Relaxed structures from a DFT study of a free-standing (110) film of 8 cation layers cut from polar orthorhombic (Pca21) HfO2; polar axis c, with 1 × (O replaced by 2 F) on each face per 36 Å² cell

They can include metastable forms, forms that only their symmetry keeps from distorting, and reference structures, such as a clean host or a free molecule. Many lattices were held, and may come from another functional. Learned potentials proposed many of the starting structures, and made any amorphous part.

A film (4 F, 16 Hf and 30 O atoms), relaxed in r2SCAN+rVV10:
50
Lattice="5.0381 0 0 0 7.2419 0 0 0 30.3" pbc="T T F"
F 1.395 3.132 7.014
F 2.961 0.785 8.611
O 0.024 5.349 8.672
Hf 1.256 3.655 8.846
O 2.458 5.359 8.879
Hf 1.225 6.959 9.149
O 0.445 1.668 9.277
O 3.003 3.174 9.875
Hf 3.779 5.155 10.379
Hf 3.823 1.48 10.545
O 0.424 3.96 10.802
O 5.02 6.837 10.797
O 2.501 7.059 10.813
O 5.026 1.744 12.226
O 3.02 4.648 12.24
O 2.515 1.908 12.362
Hf 1.259 0.063 12.528
Hf 1.244 3.563 12.613
O 0.541 5.499 13.12
O 3.074 7.002 13.567
Hf 3.761 1.709 14.06
Hf 3.756 5.191 14.176
O 5.02 3.372 14.325
O 0.555 0.654 14.417
O 2.501 3.499 14.458
O 5.019 5.539 15.842
O 3.073 1.141 15.882
O 2.501 5.665 15.974
Hf 1.237 3.846 16.124
Hf 1.242 0.086 16.24
O 0.554 2.035 16.732
O 3.061 3.538 17.178
Hf 3.762 5.474 17.687
Hf 3.777 1.732 17.771
O 5.033 7.128 17.937
O 2.507 0.051 18.075
O 0.5 4.39 18.059
O 5.019 1.978 19.488
O 2.499 2.2 19.503
O 2.943 5.076 19.498
Hf 1.302 0.315 19.754
Hf 1.259 3.882 19.92
O 0.482 5.863 20.423
O 2.964 0.127 21.019
Hf 3.741 2.078 21.152
O 4.976 3.677 21.421
Hf 3.773 5.381 21.454
O 2.542 3.688 21.629
F 0.44 1.01 21.69
F 3.904 5.905 23.286
